Relaxed structures from a DFT study of Mo on Al's site in AlN (P63mc)

They can include metastable forms, forms that only their symmetry keeps from distorting, and reference structures, such as a clean host or a free molecule. Many lattices were held, and may come from another functional. Learned potentials proposed many of the starting structures, and made any amorphous part.

A supercell with the defect (79 Al, 1 Mo and 80 N atoms, charge +3), relaxed in r2SCAN:
160
Lattice="-12.4285 0 0 6.2142 -5.3817 9.9579 -1.5536 13.4542 0" pbc="T T T"
Al -6.195 1.808 0.003
Al -3.127 1.809 0.002
Al -12.511 1.859 0.018
Al -9.239 1.858 0.018
Al -10.874 4.497 0.004
Al -7.757 4.499 0.006
Al -4.662 4.489 0.01
Al -1.565 4.498 0.002
Al -12.428 7.153 0
Al -9.313 7.162 0.003
Al -6.213 7.175 0.012
Al -3.117 7.162 0.006
Al -10.862 9.765 0.017
Al -1.566 9.765 0.018
Al -7.758 9.857 0.006
Al -4.671 9.857 0.007
Al -9.23 12.597 0.017
Al -3.199 12.598 0.017
N -10.875 -0.896 1.81
N -7.769 -0.894 1.888
N -4.661 -0.895 1.893
N -1.552 -0.894 1.888
N -9.321 1.792 1.889
N -6.217 1.791 1.897
N -3.104 1.791 1.896
N -0.001 1.792 1.888
N -10.876 4.482 1.898
N -7.768 4.484 1.905
N -4.66 4.483 1.909
N -1.553 4.484 1.897
N -9.322 7.174 1.904
N -6.214 7.176 1.92
N -3.107 7.175 1.906
N 0 7.178 1.896
N -10.877 9.867 1.889
N -7.769 9.869 1.906
N -4.66 9.869 1.907
N -1.552 9.867 1.89
Al -7.756 0.906 2.506
Al -4.66 0.901 2.493
Al -1.565 0.906 2.506
Al -10.876 0.992 2.524
Al -9.32 3.607 2.497
Al -6.212 3.587 2.492
Al -3.106 3.588 2.492
Al -0.005 3.608 2.498
Al -10.877 6.277 2.491
Al -7.768 6.277 2.496
Al -4.659 6.274 2.496
Al -1.553 6.276 2.491
Al -9.308 8.957 2.495
Al -6.214 8.969 2.496
Al -3.121 8.956 2.496
Al 0 8.955 2.504
Al -10.796 11.615 2.522
Al -1.633 11.615 2.523
Al -7.751 11.658 2.496
Al -4.677 11.658 2.497
N -9.33 -1.787 4.377
N -6.219 -1.786 4.388
N -3.102 -1.787 4.389
N 0.008 -1.787 4.378
N -7.771 0.897 4.389
N -4.659 0.897 4.388
N -1.55 0.897 4.389
N 1.552 0.888 4.378
N -9.326 3.58 4.39
N -6.215 3.583 4.393
N -3.103 3.584 4.39
N 0.002 3.582 4.388
N -7.772 6.277 4.413
N -4.657 6.278 4.413
N -1.549 6.277 4.39
N 1.55 6.277 4.389
N -9.328 8.976 4.391
N -6.214 8.977 4.412
N -3.1 8.976 4.392
N 0 8.972 4.389
Al -6.214 7.176 4.946
Al -7.766 -0.888 4.989
Al -4.66 -0.89 4.98
Al -1.555 -0.887 4.99
Al 1.553 -0.894 4.998
Al -9.318 1.793 4.99
Al -6.211 1.789 4.98
Al -3.107 1.792 4.982
Al -0.007 1.797 4.992
Al -7.77 4.468 4.966
Al -4.656 4.467 4.964
Al -1.551 4.481 4.978
Al 1.55 4.482 4.98
Al -9.338 7.18 4.965
Al -3.091 7.179 4.965
Al 0 7.172 4.978
Al -7.78 9.879 4.967
Al -4.649 9.879 4.968
Al -1.547 9.865 4.988
Al 1.547 9.865 4.987
N -6.223 -3.581 6.881
N -3.099 -3.581 6.882
N 0.003 -3.581 6.879
N 3.104 -3.581 6.878
N -7.773 -0.897 6.879
N -4.66 -0.898 6.878
N -1.548 -0.897 6.88
N 1.553 -0.896 6.88
N -6.216 1.788 6.88
N -3.104 1.789 6.88
N 0.003 1.792 6.881
N 3.102 1.789 6.88
N -7.771 4.474 6.883
N -4.659 4.474 6.882
N -1.551 4.483 6.879
N 1.552 4.483 6.879
N -9.331 7.182 6.881
N -6.215 7.176 6.908
N -3.099 7.181 6.881
N 0 7.179 6.878
Al -7.794 6.264 7.337
Al -4.636 6.263 7.336
Al -6.215 8.999 7.339
Al -6.217 -1.776 7.46
Al -3.103 -1.776 7.462
Al 0.002 -1.788 7.477
Al 3.103 -1.788 7.475
Al -7.772 0.897 7.468
Al -4.658 0.897 7.466
Al -1.549 0.898 7.472
Al 1.55 0.896 7.479
Al -6.214 3.571 7.454
Al -3.093 3.575 7.459
Al 0 3.583 7.47
Al 3.092 3.576 7.462
Al -1.541 6.27 7.456
Al 1.541 6.271 7.457
Al -3.094 8.979 7.456
Al 0 8.972 7.466
Al 3.093 8.979 7.455
N -4.661 -4.487 9.361
N -1.552 -4.483 9.362
N 1.554 -4.489 9.366
N 4.659 -4.482 9.361
N -6.212 -1.784 9.362
N -3.108 -1.785 9.364
N 0 -1.792 9.374
N 3.106 -1.79 9.372
N -4.657 0.9 9.368
N -1.549 0.9 9.372
N 1.55 0.897 9.377
N 4.657 0.902 9.368
N -6.214 3.588 9.362
N -3.099 3.586 9.365
N 0 3.585 9.374
N 3.099 3.586 9.366
N -7.765 6.282 9.361
N -4.664 6.282 9.361
N -1.551 6.27 9.362
N 1.552 6.27 9.362
Mo -6.215 7.177 9.896
Al 0 7.177 9.956
